Relaxed point defects in HfZr3C4 (Pm-3m)

Each is one defect in a periodic cell, named by the atoms that it adds and removes. Nearby atoms may have rearranged, and its site needn't be the most stable one. Unless it was free, the lattice is the bulk crystal's, which may come from another functional.

Zn in place of one Hf atom (C32Hf7ZnZr24), relaxed in r2SCAN:
64
Lattice="9.3877 0 0 0 9.3877 0 0 0 9.3877" pbc="T T T"
Zn 0 0 0
C 2.42 0 0
Hf 4.694 0 0
C 6.968 0 0
Zr 2.334 2.334 0
Zr 7.054 2.334 0
C 0 2.42 0
C 4.694 2.352 0
Hf 0 4.694 0
C 2.352 4.694 0
Hf 4.694 4.694 0
C 7.036 4.694 0
C 0 6.968 0
C 4.694 7.036 0
Zr 2.334 7.054 0
Zr 7.054 7.054 0
Zr 2.334 0 2.334
Zr 7.054 0 2.334
Zr 0 2.334 2.334
C 2.339 2.339 2.339
Zr 4.694 2.345 2.345
C 7.049 2.339 2.339
Zr 2.345 4.694 2.345
C 4.694 4.694 2.346
Zr 7.042 4.694 2.345
C 2.339 7.049 2.339
Zr 4.694 7.042 2.345
C 7.049 7.049 2.339
Zr 0 7.054 2.334
C 0 0 2.42
C 4.694 0 2.352
C 0 4.694 2.352
Hf 0 0 4.694
C 2.352 0 4.694
Hf 4.694 0 4.694
C 7.036 0 4.694
Zr 2.345 2.345 4.694
C 4.694 2.346 4.694
Zr 7.042 2.345 4.694
C 0 2.352 4.694
Hf 0 4.694 4.694
C 2.346 4.694 4.694
Hf 4.694 4.694 4.694
C 7.041 4.694 4.694
C 0 7.036 4.694
Zr 2.345 7.042 4.694
C 4.694 7.041 4.694
Zr 7.042 7.042 4.694
C 0 0 6.968
C 4.694 0 7.036
C 2.339 2.339 7.049
Zr 4.694 2.345 7.042
C 7.049 2.339 7.049
C 0 4.694 7.036
Zr 2.345 4.694 7.042
C 4.694 4.694 7.041
Zr 7.042 4.694 7.042
C 2.339 7.049 7.049
Zr 4.694 7.042 7.042
C 7.049 7.049 7.049
Zr 2.334 0 7.054
Zr 7.054 0 7.054
Zr 0 2.334 7.054
Zr 0 7.054 7.054

Zn in place of one Zr atom (C32Hf8ZnZr23), relaxed in r2SCAN:
64
Lattice="9.3877 0 0 0 9.3877 0 0 0 9.3877" pbc="T T T"
Hf 0 0.015 0.015
C 2.339 0.008 0.008
Hf 4.694 0.002 0.002
C 7.049 0.008 0.008
Zr 2.333 2.347 0.015
Zr 7.055 2.347 0.015
Hf 0 4.679 0.015
C 2.339 4.686 0.008
Hf 4.694 4.691 0.002
C 7.049 4.686 0.008
Zr 2.345 7.041 0.002
C 4.694 7.041 0.001
Zr 7.043 7.041 0.002
Zr 2.333 0.015 2.347
Zr 7.055 0.015 2.347
Zn 0 2.347 2.347
C 2.402 2.347 2.347
Zr 4.694 2.347 2.347
C 6.985 2.347 2.347
C 0 4.742 2.347
Zr 2.333 4.679 2.347
C 4.694 4.697 2.347
Zr 7.055 4.679 2.347
Zr 0 7.041 2.347
C 2.349 7.041 2.347
Zr 4.694 7.041 2.347
C 7.039 7.041 2.347
C 0 9.339 2.347
C 4.694 9.384 2.347
Hf 0 0.015 4.679
C 2.339 0.008 4.686
Hf 4.694 0.002 4.691
C 7.049 0.008 4.686
C 0 2.347 4.742
Zr 2.333 2.347 4.679
C 4.694 2.347 4.697
Zr 7.055 2.347 4.679
Hf 0 4.679 4.679
C 2.339 4.686 4.686
Hf 4.694 4.691 4.691
C 7.049 4.686 4.686
C 0 7.041 4.696
Zr 2.345 7.041 4.692
C 4.694 7.041 4.693
Zr 7.043 7.041 4.692
Zr 2.345 0.002 7.041
C 4.694 0.001 7.041
Zr 7.043 0.002 7.041
Zr 0 2.347 7.041
C 2.349 2.347 7.041
Zr 4.694 2.347 7.041
C 7.039 2.347 7.041
C 0 4.696 7.041
Zr 2.345 4.692 7.041
C 4.694 4.693 7.041
Zr 7.043 4.692 7.041
Zr 0 7.041 7.041
C 2.345 7.041 7.041
Zr 4.694 7.041 7.041
C 7.043 7.041 7.041
C 0 9.386 7.041
C 0 2.347 9.339
C 4.694 2.347 9.384
C 0 7.041 9.386

Zn in place of one C atom (C31Hf8ZnZr24), relaxed in r2SCAN:
64
Lattice="9.3877 0 0 0 9.3877 0 0 0 9.3877" pbc="T T T"
Zn 2.352 0.003 0.002
Hf 4.884 0.002 0.001
C 7.045 0.002 0.001
Hf 9.208 0.002 0.001
C 4.708 2.356 0.001
Zr 7.045 2.385 0.001
C 9.381 2.356 0.001
Zr 2.351 2.522 0.001
C 2.351 4.696 0.001
Hf 4.733 4.696 0.001
C 7.045 4.696 0.001
Hf 9.356 4.696 0.001
Zr 2.351 6.87 0.001
C 4.708 7.036 0.001
Zr 7.045 7.007 0.001
C 9.381 7.036 0.001
Zr 0.003 2.349 2.348
Zr 4.698 2.349 2.348
Zr 0.004 7.043 2.348
Zr 4.698 7.043 2.348
C 4.708 0.002 2.355
Zr 7.045 0.002 2.384
C 9.381 0.002 2.355
C 2.351 2.353 2.353
C 7.045 2.355 2.355
Zr 2.35 4.696 2.383
C 4.703 4.696 2.354
Zr 7.044 4.696 2.358
C 9.387 4.696 2.353
C 2.351 7.038 2.353
C 7.045 7.037 2.355
Zr 2.351 0.002 2.521
C 2.351 0.002 4.695
Hf 4.733 0.002 4.695
C 7.045 0.002 4.695
Hf 9.356 0.002 4.695
Zr 2.35 2.383 4.695
C 4.703 2.354 4.695
Zr 7.044 2.359 4.695
C 9.387 2.354 4.695
C 2.35 4.696 4.695
Hf 4.707 4.696 4.695
C 7.045 4.696 4.695
Hf 9.382 4.696 4.695
Zr 2.35 7.008 4.695
C 4.703 7.038 4.695
Zr 7.044 7.033 4.695
C 9.387 7.038 4.695
Zr 2.351 0.002 6.869
C 4.708 0.002 7.035
Zr 7.045 0.002 7.007
C 9.381 0.002 7.035
Zr 0.003 2.349 7.043
Zr 4.698 2.349 7.043
C 2.351 2.353 7.038
C 7.045 2.355 7.036
Zr 2.35 4.696 7.008
C 4.703 4.696 7.037
Zr 7.044 4.696 7.032
C 9.387 4.696 7.037
Zr 0.004 7.043 7.043
C 2.351 7.039 7.038
Zr 4.698 7.043 7.043
C 7.045 7.037 7.036
